Relaxed crystal structures

Mn16Ni47B (I4/mmm), relaxed in r2SCAN:
{"group": "I4/mmm", "cell": {"a": 10.021, "c": 14.133}, "sites": [["B", "2a", 0, 0, 0], ["Mn", "8i", 0.2467, 0, 0], ["Ni", "8h", 0.2505, 0.2505, 0], ["Ni", "4c", 0, 0.5, 0], ["Mn", "8j", 0.25, 0.5, 0], ["Ni", "2b", 0, 0, 0.5], ["Ni", "16m", 0.1226, 0.1226, 0.1226], ["Ni", "32o", 0.3748, 0.1249, 0.1247], ["Ni", "16m", 0.375, 0.375, 0.1249], ["Ni", "4e", 0, 0, 0.2498], ["Mn", "16n", 0, 0.2498, 0.2498], ["Ni", "8f", 0.25, 0.25, 0.25], ["Ni", "4d", 0, 0.5, 0.25]]}

Mn15Ni47BeB (Imm2), relaxed in PBEsol:
{"group": "Imm2", "cell": {"a": 9.888, "b": 13.881, "c": 9.896}, "sites": [["B", "2a", 0, 0, -0.0023], ["Be", "2a", 0, 0, 0.2583], ["Ni", "2a", 0, 0, 0.4991], ["Mn", "2a", 0, 0, 0.7499], ["Ni", "2b", 0, 0.5, 0.0004], ["Mn", "2b", 0, 0.5, 0.2498], ["Ni", "2b", 0, 0.5, 0.4995], ["Mn", "2b", 0, 0.5, 0.7503], ["Mn", "4c", 0.2501, 0, -0.0013], ["Ni", "4c", 0.2494, 0, 0.252], ["Mn", "4c", 0.2504, 0, 0.5005], ["Ni", "4c", 0.251, 0, 0.7487], ["Ni", "8e", 0.1191, 0.1148, 0.1237], ["Ni", "8e", 0.1235, 0.1229, 0.3732], ["Ni", "8e", 0.1253, 0.1251, 0.625], ["Ni", "8e", 0.1224, 0.1204, 0.8776], ["Ni", "8e", 0.374, 0.1244, 0.1251], ["Ni", "8e", 0.3749, 0.1254, 0.3756], ["Ni", "8e", 0.3754, 0.1257, 0.625], ["Ni", "8e", 0.3748, 0.1252, 0.8744], ["Ni", "4d", 0, 0.2475, 0.001], ["Mn", "4d", 0, 0.248, 0.2488], ["Ni", "4d", 0, 0.2498, 0.4993], ["Mn", "4d", 0, 0.2494, 0.7504], ["Mn", "8e", 0.2491, 0.2485, 0.0004], ["Ni", "8e", 0.2492, 0.2491, 0.2499]]}
